Relaxed structures: amorphous SiO2/HfO2 with an oxide layer of 75% Yb and 25% Nb

Each slab has the added oxide between SiO2 below and HfO2 above. Learned potentials melted, quenched and relaxed it. DFT then relaxed only its middle, for up to 12 steps.

A slab (Hf24Nb2O110Si24Yb6), relaxed in r2SCAN:
166
Lattice="10.5 0 0 0 10.5 0 0 0 29" pbc="T T F"
O 0.84 8.941 5.072
O 9.098 7.178 5.315
O 3.725 9.862 5.336
O 5.346 7.885 5.391
O 6.382 10.398 5.526
O 1.665 0.791 5.639
O 8.989 4.465 5.577
O 8.192 1.866 5.732
O 2.261 3.598 5.804
O 4.191 5.452 5.768
O 6.791 5.821 5.792
Si 2.143 9.735 5.777
Si 9.937 8.491 5.851
O 8.937 9.77 5.941
Si 5.168 9.394 5.959
Si 8.383 5.905 6.061
Si 7.77 0.373 6.24
Si 5.375 6.476 6.19
Si 1.586 2.216 6.402
Si 9.028 3.075 6.429
O 0.037 2.566 6.607
Si 2.922 4.879 6.596
O 1.899 6.135 6.835
O 2.336 8.826 7.138
O 10.449 7.977 7.306
Si 1.474 7.513 7.614
O 5.347 9.317 7.588
O 8.534 5.994 7.687
O 7.542 0.557 7.836
O 2.355 1.893 7.788
O 5.153 6.781 7.787
O 8.458 3.424 7.927
O 3.437 4.273 8.026
Si 5.214 8.133 8.703
Si 2.932 2.97 8.841
Si 8.52 4.809 8.797
Si 8.401 0.334 9.21
O 1.722 7.143 9.152
O 9.998 0.703 9.381
O 8.482 9.232 9.485
O 3.923 8.441 9.632
O 6.389 7.847 9.705
O 4.174 2.49 9.784
O 9.784 4.761 9.824
O 7.255 5.084 9.831
O 1.767 3.422 9.872
Si 2.443 8.144 10.2
O 1.482 9.43 10.233
O 7.463 1.035 10.321
Si 0.372 0.049 10.647
Si 7.601 8.448 10.561
O 1.356 1.198 11.243
O 8.33 7.152 11.178
Si 1.593 2.762 11.345
Si 7.433 5.776 11.313
Si 4.521 2.46 11.388
Si 10.007 4.783 11.443
O 5.187 1.003 11.647
O 2.626 7.342 11.618
Si 6.772 0.517 11.713
O 6.921 9.376 11.712
O 0.327 6.087 11.836
O 9.906 10.068 11.807
O 0.321 3.495 12.006
O 3.057 2.927 12.099
O 5.452 3.617 12.059
O 8.475 4.739 12.114
O 6.183 6.235 12.222
Yb 4.205 5.428 12.674
Si 1.447 6.84 12.746
O 7.514 1.161 12.947
O 0.787 8.059 13.493
O 2.32 5.794 13.584
Yb 6.979 3.021 13.688
Yb 10.056 9.63 13.816
Yb 6.28 7.697 14.206
O 5.455 9.642 14.159
O 5.205 2.022 14.505
O 4.715 6.245 14.476
O 8.266 8.847 14.615
Si 5.207 0.474 14.993
O 8.632 2.234 15.092
O 7.314 4.541 15.161
O 0.967 10.222 15.402
O 3.668 0.425 15.637
O 2.192 4.125 15.608
O 2.725 7.754 15.772
Hf 3.239 5.719 15.948
Yb 3.438 2.618 16.113
Nb 2.451 9.474 16.249
O 6.226 0.478 16.317
Nb 8.439 3.593 16.314
O 6.397 7.959 16.329
O 4.671 4.274 16.368
Hf 7.647 9.512 16.372
O 9.869 4.798 16.601
O 9.192 9.799 17.552
O 7.138 3.024 17.767
O 1.855 5.679 17.787
O 4.3 6.22 17.818
O 1.852 2.45 17.863
O 9.653 2.492 17.877
O 4.255 9.417 17.861
O 4.524 2.326 18.04
O 1.663 9.556 17.966
Hf 0.572 4.146 18.092
O 6.858 5.959 18.129
Yb 0.251 0.72 18.247
Hf 5.525 4.36 18.204
Hf 5.631 7.691 18.32
O 6.81 9.47 18.337
Hf 5.466 0.594 18.434
O 9.439 4.438 19.399
O 9.331 7.642 19.389
Hf 8.266 2.568 19.521
Hf 2.887 6.072 19.497
Hf 3.005 2.433 19.588
O 4.078 4.292 19.592
Hf 8.223 6.027 19.618
Hf 2.91 9.345 19.604
Hf 8.42 9.359 19.57
O 4.07 0.608 19.836
O 9.295 0.711 19.784
O 4.178 7.733 19.78
O 6.761 1.063 19.878
O 1.592 0.777 19.998
O 1.586 4.165 19.961
O 6.876 4.177 20.028
O 1.692 7.714 20.039
O 6.852 7.704 20.037
O 8.007 2.498 21.644
O 8.01 5.984 21.644
O 8.005 9.486 21.643
O 2.758 2.487 21.652
O 2.76 5.993 21.651
O 2.756 9.49 21.652
O 0.233 2.492 21.838
O 5.481 2.492 21.838
O 0.236 5.992 21.843
O 5.483 5.99 21.836
O 0.23 9.492 21.838
O 5.479 9.492 21.839
Hf 1.35 0.741 22.134
Hf 6.596 0.741 22.127
Hf 1.353 4.241 22.134
Hf 6.604 4.241 22.129
Hf 1.352 7.742 22.136
Hf 6.599 7.741 22.126
Hf 4.018 2.489 23.234
Hf 9.265 2.491 23.228
Hf 4.02 5.989 23.232
Hf 9.265 5.989 23.23
Hf 4.015 9.489 23.235
Hf 9.263 9.489 23.227
O 2.724 0.74 23.606
O 7.973 0.742 23.592
O 2.729 4.242 23.604
O 7.976 4.243 23.605
O 2.726 7.742 23.608
O 7.974 7.738 23.596
O 5.166 0.741 23.659
O 10.413 0.741 23.656
O 5.171 4.24 23.657
O 10.418 4.239 23.658
O 5.169 7.739 23.655
O 10.415 7.742 23.659

A slab (Hf24Nb2O110Si24Yb6), relaxed in r2SCAN:
166
Lattice="10.5 0 0 0 10.5 0 0 0 29" pbc="T T F"
O 9.739 0.756 5.038
O 1.187 9.284 5.167
O 8.251 6.157 5.449
O 9.006 8.667 5.365
O 8.738 3.546 5.464
Si 10.173 9.781 5.624
O 2.245 6.961 5.824
O 3.973 8.956 5.766
O 6.047 0.08 5.882
Si 9.345 2.083 5.948
O 5.645 2.652 5.974
O 3.972 4.904 5.973
O 6.487 8.022 6.036
Si 2.411 8.58 6.039
Si 8.047 7.609 6.162
Si 8.325 4.835 6.386
Si 5.438 9.182 6.442
O 3.032 2.526 6.492
O 0.265 2.458 6.614
Si 4.377 3.445 6.606
Si 6.451 1.424 6.686
O 8.058 1.578 6.808
Si 2.793 5.747 6.753
Si 1.647 2.975 7.247
O 1.712 4.614 7.224
O 6.914 4.845 7.233
O 10.213 9.863 7.245
O 9.506 5.06 7.499
O 2.159 9.079 7.575
O 8.411 7.379 7.771
O 3.34 6.514 8.065
O 5.422 9.258 8.085
O 5.941 1.275 8.219
O 4.755 3.789 8.166
O 0.404 7.352 8.168
Si 0.667 8.96 8.189
Si 9.608 6.411 8.397
Si 6.05 4.673 8.614
O 1.731 2.239 8.676
Si 5.668 10.471 9.107
O 5.326 5.913 9.413
Si 3.693 5.915 9.518
O 0.579 9.51 9.703
O 6.907 4.011 9.848
O 2.729 4.625 9.787
O 9.365 6.047 9.919
Si 1.942 3.114 10.046
O 4.481 0.178 10.218
O 6.746 10.016 10.308
O 0.594 3.653 10.679
O 3.142 6.825 10.768
O 2.979 2.432 11.096
Si 0.776 9.106 11.277
Si 5.462 10.002 11.366
Si 6.55 4.073 11.45
Yb 1.169 5.461 11.524
O 0.35 7.554 11.482
O 4.941 4.181 11.593
O 4.985 8.483 11.648
O 2.388 9.193 11.624
Yb 8.767 6.792 11.765
Si 3.453 8.019 11.857
O 6.966 2.671 12.207
Si 3.636 3.438 12.222
O 7.254 5.292 12.274
O 10.4 9.97 12.299
O 2.563 4.493 12.722
O 5.603 0.252 12.762
O 10.095 5.681 13.091
O 3.323 7.427 13.343
O 4.212 2.445 13.407
O 8.088 7.746 13.547
Nb 6.534 1.651 13.761
O 7.948 0.584 14.049
Yb 9.379 9.388 13.978
Yb 7.053 5.951 14.444
O 4.986 5.67 14.532
Si 10.465 6.206 14.581
Si 4.216 7.06 14.655
O 0.428 7.756 14.723
O 7.223 3.368 14.89
Hf 3.419 1.526 14.965
O 5.357 8.157 15.07
O 2.696 10.278 15.125
O 1.109 5.193 15.175
O 5.322 1.119 15.458
O 9.13 6.027 15.541
O 2.247 2.821 15.813
O 10.113 3.08 15.771
O 3.084 7.099 15.866
O 10.059 9.941 15.962
Si 1.022 3.835 16.079
Yb 1.519 8.917 16.223
Nb 8.272 3.063 16.444
Yb 5.422 9.682 16.447
O 8.127 1.251 16.712
O 6.935 5.554 16.711
Hf 2.871 6.012 17.492
Hf 8.707 6.206 17.545
O 1.302 4.549 17.559
Hf 9.002 10.136 17.613
O 9.198 4.32 17.746
O 3.748 9.707 17.701
O 9.367 8.071 17.831
O 7.064 9.308 17.845
O 6.915 3.209 18.019
O 3.986 4.097 18.015
O 1.644 7.455 18.033
Hf 5.809 5.055 18.343
O 4.543 6.582 18.315
O 0.347 9.99 18.513
O 0.252 2.31 18.626
O 7.252 6.396 19.091
Hf 0.095 4.176 19.314
O 10.121 6.148 19.291
O 8.664 0.897 19.405
O 5.127 1.319 19.511
Hf 0.306 8.026 19.474
Hf 3.738 2.892 19.632
Hf 7.168 8.27 19.626
Hf 3.775 10.13 19.568
O 2.479 1.234 19.672
Hf 7.249 2.244 19.733
Hf 0.458 0.939 19.864
O 5.54 3.88 20.15
O 8.826 3.587 20.223
O 1.997 3.929 20.176
O 8.982 8.892 20.202
O 5.453 9.104 20.182
O 1.975 9.175 20.218
O 0.202 2.487 21.797
O 3.727 2.488 21.8
O 7.215 2.485 21.803
O 0.217 7.738 21.796
O 3.737 7.739 21.793
O 7.227 7.736 21.798
O 0.22 5.013 21.995
O 3.725 5.014 21.996
O 7.221 5.016 22.002
O 0.218 10.265 21.989
O 3.723 10.267 21.987
O 7.221 10.267 21.995
Hf 1.97 3.907 22.28
Hf 5.473 3.901 22.289
Hf 8.967 3.9 22.286
Hf 1.971 9.156 22.273
Hf 5.473 9.152 22.277
Hf 8.969 9.151 22.279
Hf 0.214 1.238 23.381
Hf 3.719 1.237 23.381
Hf 7.217 1.238 23.388
Hf 0.223 6.49 23.382
Hf 3.728 6.492 23.381
Hf 7.226 6.492 23.388
O 1.962 2.537 23.747
O 1.978 7.79 23.745
O 1.968 0.097 23.799
O 5.465 0.092 23.804
O 8.97 0.092 23.806
O 5.467 2.535 23.766
O 8.961 2.535 23.764
O 5.473 5.346 23.813
O 8.976 5.345 23.81
O 1.974 5.35 23.805
O 5.478 7.788 23.756
O 8.974 7.787 23.758

A slab (Hf24Nb2O110Si24Yb6), relaxed in r2SCAN:
166
Lattice="10.5 0 0 0 10.5 0 0 0 29" pbc="T T F"
O 0.157 7.94 5.141
O 8.508 2.124 5.173
O 2.84 7.321 5.223
O 8 7.351 5.184
O 0.565 1.267 5.328
O 2.162 9.77 5.338
O 5.884 2.443 5.413
O 5.411 6.386 5.388
O 3.276 1.653 5.544
O 7.429 4.682 5.542
O 9.048 9.944 5.539
Si 1.643 8.293 5.721
Si 9.534 1 5.806
Si 7.337 3.072 5.847
Si 9.2 8.319 5.79
Si 6.974 6.236 5.86
Si 1.981 0.748 5.953
Si 3.934 6.487 6.083
O 3.195 5.057 6.308
Si 4.66 1.943 6.363
O 4.979 0.571 7.178
O 1.437 8.235 7.317
O 9.583 1.3 7.41
O 9.196 7.953 7.393
O 7.467 2.858 7.455
O 4.41 3.12 7.452
O 7.012 6.582 7.461
O 4.149 7.168 7.524
O 1.915 0.639 7.598
Si 3.121 4.091 7.596
O 1.792 3.168 7.728
O 7.395 0.229 8.025
Si 8.22 1.629 8.213
Si 5.835 0.018 8.431
Si 8.152 7.243 8.421
Si 1.863 1.843 8.69
O 3.49 4.925 8.897
O 8.876 5.828 8.877
Si 1.403 7.812 8.883
O 5.368 9.027 8.881
Si 4.381 7.712 9.016
O 0.985 6.223 9.054
O 2.886 8.099 9.527
O 0.542 1.617 9.592
O 5.673 1.085 9.69
O 8.494 2.128 9.706
O 0.302 8.662 9.724
O 2.924 2.256 9.843
Si 10.166 5.618 9.823
O 8.185 8.155 9.782
O 5.035 6.542 10.002
Si 4.54 4.978 10.123
O 5.682 3.779 10.175
O 10.294 4.063 10.241
Si 9.932 2.487 10.347
Si 9.583 8.183 10.721
Si 5.771 2.257 10.82
O 9.918 6.595 11.113
Si 3.057 2.968 11.327
O 3.543 4.523 11.339
O 4.369 2.084 11.77
O 9.819 1.969 11.886
O 6.812 1.896 12
O 9.584 8.936 12.114
O 1.711 2.927 12.188
O 7.408 4.373 12.851
Si 0.539 2.143 13.006
Yb 5.24 0.777 13.436
O 1.245 0.828 13.573
Hf 7.999 2.652 13.624
O 7.702 7.37 13.585
O 6.212 9.55 13.618
Hf 9.812 7.963 13.896
O 3.485 9.974 14.019
O 10.066 2.773 14.115
Nb 7.842 5.593 14.253
O 9.72 5.915 14.334
Si 2.561 0.681 14.54
O 3.595 1.935 14.526
O 1.081 8.054 14.552
O 6.731 1.653 14.698
Hf 6.398 8.375 15.087
O 1.821 3.783 15.318
O 8.2 3.908 15.293
O 4.623 7.544 15.299
O 4.72 4.586 15.39
O 8.928 9.004 15.404
Yb 2.783 8.561 15.655
O 6.966 6.378 15.861
O 2.093 0.238 16.02
Yb 10.367 3.991 15.96
Nb 3.504 3.448 16.09
O 6.143 9.513 16.713
Yb 6.422 1.107 16.828
Si 9.443 8.703 16.945
Yb 4.769 6.166 17.042
O 0.125 2.271 17.125
O 9.493 7.093 17.071
O 4.56 2.06 17.173
O 3.208 4.705 17.561
O 3.108 7.654 17.58
O 0.315 9.388 17.552
Hf 7.924 5.893 17.703
Hf 1.3 0.776 17.84
O 8.002 1.776 17.849
O 9.542 4.544 18.01
O 6.333 4.751 18.044
O 8.416 9.315 18.065
O 6.311 7.232 18.299
O 2.385 2.457 18.467
O 5.783 0.466 18.916
Hf 9.369 2.559 18.867
O 2.844 10.442 18.852
Hf 4.087 1.473 19.08
Hf 6.369 9.075 19.071
O 10.361 0.826 19.386
Hf 2.641 4.337 19.517
Hf 2.819 7.712 19.494
O 1.365 6.033 19.556
O 3.977 5.986 19.624
O 8.261 6.204 19.651
Hf 9.788 9.481 19.723
Hf 10.019 5.29 19.959
Yb 6.047 5.565 19.969
O 0.754 3.595 20.149
O 4.628 8.498 20.119
O 4.315 3.234 20.174
O 8.329 3.551 20.242
O 0.951 8.521 20.193
O 7.945 8.837 20.326
O 2.747 4.652 21.861
O 6.244 4.659 21.859
O 9.745 4.653 21.856
O 2.748 9.9 21.86
O 6.245 9.908 21.857
O 9.742 9.903 21.857
O 9.745 7.376 22.048
O 2.745 2.123 22.053
O 6.244 2.131 22.051
O 9.746 2.126 22.053
O 2.744 7.373 22.054
O 6.245 7.381 22.058
Hf 0.996 3.24 22.342
Hf 4.494 3.243 22.342
Hf 7.995 3.244 22.34
Hf 0.995 8.489 22.34
Hf 4.493 8.492 22.344
Hf 7.995 8.494 22.34
Hf 2.744 0.654 23.444
Hf 6.244 0.657 23.441
Hf 9.743 0.655 23.442
Hf 2.744 5.903 23.446
Hf 6.244 5.907 23.445
Hf 9.744 5.906 23.44
O 0.994 4.61 23.814
O 4.496 4.611 23.817
O 7.995 4.612 23.814
O 0.993 9.86 23.811
O 4.496 9.861 23.817
O 7.995 9.862 23.815
O 0.994 1.801 23.872
O 4.494 1.803 23.868
O 7.993 1.804 23.866
O 0.992 7.052 23.869
O 4.492 7.053 23.872
O 7.998 7.054 23.867

A slab (Hf24Nb2O110Si24Yb6), relaxed in r2SCAN:
166
Lattice="10.5 0 0 0 10.5 0 0 0 30" pbc="T T F"
O 2.934 7.616 5.462
O 2.021 5.082 5.615
O 2.283 10.496 5.83
O 10.009 3.853 5.981
O 4.697 5.555 6.02
Si 3.159 6.142 6.146
O 1.854 2.555 6.235
O 7.084 4.106 6.236
Si 2.674 8.983 6.344
Si 1.091 3.98 6.414
O 6.705 0.15 6.594
Si 2.622 1.268 6.814
O 4.266 1.364 6.801
Si 8.585 3.684 6.827
O 9.384 10.019 6.79
Si 6.032 5.204 6.91
O 4.204 9.258 6.921
Si 5.177 0.056 7.201
O 8.49 2.088 7.171
O 6.965 6.523 7.163
O 1.292 8.655 7.175
Si 8.154 0.487 7.322
O 9.471 7.399 7.394
Si 10.236 8.835 7.586
O 2.877 6.383 7.733
O 1.141 4.42 7.98
O 8.774 4.814 8.007
Si 8.352 6.4 8.026
O 2.164 1.002 8.373
O 5.543 4.683 8.384
Si 2.068 5.465 8.796
O 5.476 10.496 8.764
O 8.065 0.122 8.9
O 10.206 9.215 9.167
O 8.137 6.851 9.554
O 3.233 4.67 9.651
Si 4.765 5.243 9.694
O 4.546 6.867 9.743
O 1.083 6.262 9.753
Si 2.371 1.067 9.966
Si 9.089 10.083 9.994
Si 5.112 0.142 10.357
O 3.92 1.273 10.392
O 1.43 2.237 10.574
O 9.621 0.896 10.745
O 4.478 9.223 10.746
O 1.813 10.202 10.691
O 5.634 4.958 11.038
Si 8.502 7.457 11.007
Si 4.057 7.729 11.028
O 8.328 9.081 11.018
Si 1.063 6.767 11.292
O 10.042 7.289 11.433
O 2.461 7.648 11.375
O 6.209 0.477 11.517
Si 0.16 1.852 11.521
O 7.464 6.746 12.009
O 10.041 3.187 12.111
Si 6.044 6.002 12.246
O 4.851 7.129 12.324
Si 1.709 10.056 12.314
O 1.189 5.641 12.415
O 0.728 0.863 12.736
O 6.411 2.639 12.874
O 3.151 10.202 13.001
Si 6.554 1.014 13.057
O 0.953 8.914 13.156
Nb 0.373 4.282 13.546
O 6.134 5.199 13.631
O 8.017 0.625 13.713
O 1.783 3.146 13.897
Si 5.893 3.636 14.071
O 5.431 0.6 14.216
O 4.277 3.481 14.23
Yb 3.324 1.474 14.298
Yb 9.821 9.896 14.28
O 9.381 4.105 14.586
Yb 2.916 8.592 14.637
O 8.985 8.046 14.76
O 3.555 6.458 15.128
O 6.298 8.165 15.063
O 1.127 5.341 15.221
O 6.608 3.227 15.41
Yb 8.486 2.425 15.539
Hf 2.961 4.393 15.58
O 2.495 10.466 15.552
O 10.291 0.933 15.726
Si 7.759 7.699 15.708
O 1.162 8.169 15.724
Yb 6.07 10.133 16.123
O 2.621 2.481 16.197
O 7.288 6.253 16.291
Hf 5.24 6.711 16.26
O 4.294 8.55 16.532
O 4.662 4.763 16.729
Nb 1.102 6.634 16.714
O 7.563 0.937 16.833
Hf 1.412 1.054 16.898
O 7.826 8.758 17.008
O 4.587 0.414 17.494
O 2.238 5.049 17.479
O 8.666 3.242 17.577
O 9.993 6.789 17.702
O 2.199 7.467 18.165
O 0.575 2.281 18.34
O 5.003 6.807 18.387
Hf 3.647 9.085 18.401
O 9.774 10.335 18.427
Hf 8.584 1.485 18.49
O 2.028 10.316 18.501
Yb 8.78 5.062 18.615
Hf 5.029 1.894 18.701
Hf 4.123 4.957 18.668
Hf 8.911 8.491 18.732
O 3.307 3.045 18.82
O 7.739 6.843 19.016
O 5.701 3.806 19.267
O 6.839 1.171 19.402
O 5.372 9.259 19.453
Hf 1.496 3.426 19.697
O 0.168 5.156 19.824
O 0.151 8.463 19.904
Hf 1.391 6.921 19.984
Hf 0.621 0.108 20.099
Hf 6.171 7.459 20.063
O 2.745 5.224 20.174
O 3.109 8.219 20.323
O 7.772 9.08 20.315
O 4.537 1.248 20.428
O 9.546 1.518 20.367
O 8.017 4.434 20.54
O 1.838 1.66 20.559
O 5.217 5.769 21.122
Hf 6.126 10.497 21.132
Hf 6.213 3.792 21.297
O 7.577 6.892 21.653
O 6.914 2.032 21.827
O 5.567 8.397 21.831
O 2.04 10.206 21.83
O 1.675 3.561 21.955
O 1.894 6.821 21.97
O 10.051 10.181 21.953
Hf 3.252 1.569 22.092
Hf 8.857 1.426 22.244
O 4.3 3.388 22.244
Hf 8.89 5.249 22.209
O 9.937 7.039 22.207
Hf 3.194 5.182 22.269
Hf 3.483 8.606 22.278
O 9.546 3.345 22.449
O 4.479 0.03 22.516
Hf 8.553 8.549 22.615
O 7.55 10.342 22.613
O 6.981 4.762 22.989
Hf 6.108 6.626 23.068
O 4.113 6.772 23.33
Hf 0.859 10.279 23.543
Hf 0.683 3.394 23.649
Hf 0.797 6.932 23.668
O 2.071 1.611 23.755
O 10.067 1.429 23.937
O 2.152 8.657 23.909
O 2.063 5.036 23.978
O 10.087 5.22 23.99
O 7.383 7.752 24.02
O 10.125 8.689 24.093

A slab (Hf24Nb2O110Si24Yb6), relaxed in r2SCAN:
166
Lattice="10.5 0 0 0 10.5 0 0 0 30" pbc="T T F"
O 0.076 7.246 5.486
O 2.615 6.814 5.662
O 7.717 6.801 6.015
O 3.907 4.44 6.066
O 1.752 9.341 6.127
O 5.443 2.107 6.152
O 6.523 4.466 6.203
Si 1.427 7.761 6.237
O 3.986 0.092 6.312
O 5.176 6.732 6.304
Si 9.23 7.217 6.415
Si 3.738 6.014 6.494
O 6.92 10.473 6.498
Si 5.208 3.607 6.629
O 9.103 8.836 6.601
Si 5.449 0.635 6.832
Si 6.545 5.991 6.771
Si 2.524 10.424 7.059
O 1.488 1.186 7.285
Si 8.323 10.082 7.268
O 9.348 0.839 7.47
O 10.342 3.313 7.499
O 9.539 5.99 7.459
O 1.266 7.563 7.854
Si 0.108 1.765 7.98
O 3.376 6.123 8.079
O 5.057 3.62 8.246
Si 10.142 4.735 8.28
O 6.45 5.825 8.422
O 5.37 0.556 8.451
O 2.964 9.984 8.578
O 7.96 9.428 8.695
O 1.083 5.178 8.89
Si 2.001 6.512 8.85
Si 5.653 4.68 9.309
Si 4.172 0.146 9.457
O 0.171 1.6 9.57
O 9.183 4.524 9.568
O 6.714 3.81 10.176
Si 8.232 8.903 10.202
O 3.701 1.433 10.286
O 4.561 5.243 10.383
O 2.418 6.863 10.412
O 9.549 8.002 10.438
O 4.792 9.561 10.466
Si 8.212 3.979 10.7
O 6.93 8.035 10.721
Si 10.464 2.153 11.06
O 8.218 10.229 11.107
O 8.842 2.536 11.204
O 1.555 9.615 11.182
O 1.052 3.231 11.422
Si 3.729 6.246 11.369
Si 5.644 8.663 11.459
Yb 0.652 7.879 11.661
Yb 2.938 2.407 11.913
O 4.652 7.46 11.894
O 8.177 4.812 12.075
O 10.401 0.976 12.227
Si 1.171 10.36 12.568
Yb 8.293 0.83 12.707
O 3.054 5.581 12.65
O 6.138 9.552 12.772
O 2.307 0.831 13.103
O 4.324 3.145 13.314
O 0.417 9.152 13.35
O 6.922 2.671 13.366
Si 7.435 4.327 13.445
O 6.158 5.247 13.786
Si 5.449 2.442 14.193
O 5.228 0.861 14.403
Si 6.061 9.96 14.356
Yb 3.872 4.981 14.557
O 7.595 0.054 14.732
O 8.414 4.421 14.697
O 2.194 3.436 15.212
O 5.543 8.697 15.174
O 5.462 3.296 15.577
O 10.032 1.897 15.654
Yb 7.237 5.859 15.703
O 8.153 7.69 15.799
O 2.483 5.906 16.043
O 5.151 6.257 15.953
O 0.236 7.559 16.211
O 2.369 0.88 16.38
Nb 1.294 2.399 16.366
Hf 8.535 0.902 16.451
Si 1.658 7.065 16.766
Si 9.312 8.066 16.789
Nb 4.74 7.907 16.852
O 2.708 8.37 16.863
O 9.482 9.73 16.985
O 4.65 9.893 17.14
O 6.804 1.259 17.543
Yb 5.989 3.24 17.584
O 7.526 4.859 17.635
O 1.414 3.548 18.04
Hf 2.78 10.263 18.033
O 9.193 1.561 18.237
O 6.122 8.162 18.224
O 1.263 6.451 18.277
O 4.085 6.581 18.361
O 9.058 7.636 18.367
O 1.131 1.031 18.577
O 4.283 1.25 18.596
O 4.352 3.892 18.68
Hf 2.746 5.051 18.793
O 1.228 9.041 18.902
Hf 5.788 10.248 18.867
Hf 10.073 10.226 19.004
O 7.938 10.117 19.313
Hf 8.087 4.968 19.528
O 3.909 9.254 19.488
O 6.843 3.428 19.692
Hf 8.035 1.824 19.94
Hf 0.88 2.518 19.956
O 9.465 3.519 19.954
Hf 0.718 7.451 20.03
Hf 4.695 7.547 20.03
Hf 7.943 8.164 20.145
Hf 4.154 2.433 20.157
O 6.595 6.292 20.348
O 2.472 3.765 20.36
O 6.073 1.136 20.478
O 9.578 6.24 20.478
O 2.661 6.47 20.482
O 9.881 1.05 20.593
O 2.626 1.234 20.598
O 6.152 8.912 20.579
O 9.811 8.871 20.557
O 0.97 2.239 22.176
O 4.46 2.239 22.175
O 7.967 2.235 22.173
O 0.973 7.487 22.157
O 4.456 7.487 22.158
O 7.966 7.481 22.155
O 0.968 4.957 22.368
O 4.468 4.958 22.369
O 7.968 4.952 22.359
O 0.971 10.211 22.358
O 4.466 10.212 22.359
O 7.968 10.207 22.352
Hf 2.718 6.074 22.647
Hf 6.219 6.069 22.642
Hf 9.718 6.068 22.642
Hf 2.718 0.83 22.656
Hf 6.218 0.825 22.651
Hf 9.72 0.824 22.651
Hf 0.97 8.735 23.743
Hf 4.466 8.736 23.744
Hf 7.968 8.733 23.738
Hf 0.968 3.487 23.763
Hf 4.468 3.488 23.762
Hf 7.968 3.486 23.759
O 2.717 2.192 24.138
O 6.218 2.189 24.128
O 9.718 2.187 24.131
O 2.717 7.442 24.122
O 6.216 7.44 24.109
O 9.719 7.437 24.11
O 2.718 4.637 24.181
O 6.221 4.634 24.181
O 9.714 4.633 24.18
O 2.718 9.884 24.175
O 6.22 9.88 24.17
O 9.717 9.878 24.168
